Relaxed crystal structures

Mn2TaO6 (P42nm), relaxed in r2SCAN:
{"group": "P4_2nm", "cell": {"a": 4.613, "c": 8.795}, "sites": [["Ta", "2a", 0, 0, 0], ["Mn", "2a", 0, 0, 0.3352], ["Mn", "2a", 0, 0, 0.6668], ["O", "4c", 0.3095, 0.3095, 1.001], ["O", "4c", 0.3106, 0.3106, 0.3266], ["O", "4c", 0.2981, 0.2981, 0.6663]]}

MnPtO4 (I41md), relaxed in BEEF-vdW:
{"group": "I4_1md", "cell": {"a": 6.416, "c": 6.108}, "sites": [["Mn", "4a", 0, 0, 0], ["Pt", "4a", 0, 0, 0.5046], ["O", "8b", 0, 0.3042, 0.0154], ["O", "8b", 0, 0.3107, 0.4921]]}

MnPtO4 (Fdd2), relaxed in BEEF-vdW:
{"group": "Fdd2", "cell": {"a": 8.817, "b": 9.288, "c": 6.087}, "sites": [["Mn", "8a", 0, 0, 0], ["Pt", "8a", 0, 0, 0.5034], ["O", "16b", 0.139, 0.1638, 0.0153], ["O", "16b", 0.1355, 0.1731, 0.4918]]}

MnWO4 (Cm), relaxed in BEEF-vdW:
{"group": "Cm", "cell": {"a": 9.271, "b": 6.656, "c": 6.415, "beta": 132.89}, "sites": [["Mn", "2a", 0, 0, 0], ["Mn", "2a", 0.4945, 0, 0.7491], ["W", "2a", 0.0094, 0, 0.5216], ["W", "2a", 0.5078, 0, 0.2785], ["O", "2a", 0.2811, 0, 0.7941], ["O", "2a", 0.2928, 0, 0.2444], ["O", "2a", 0.6712, 0, 0.195], ["O", "2a", 0.6912, 0, 0.661], ["O", "4b", 0.4789, 0.3024, 0.6871], ["O", "4b", 0.4888, 0.3004, 0.2593]]}

MnRhO4 (I41md), relaxed in r2SCAN:
{"group": "I4_1md", "cell": {"a": 6.278, "c": 5.95}, "sites": [["Mn", "4a", 0, 0, 0], ["Rh", "4a", 0, 0, 0.4987], ["O", "8b", 0, 0.1945, 0.7575], ["O", "8b", 0, 0.1972, 0.2363]]}
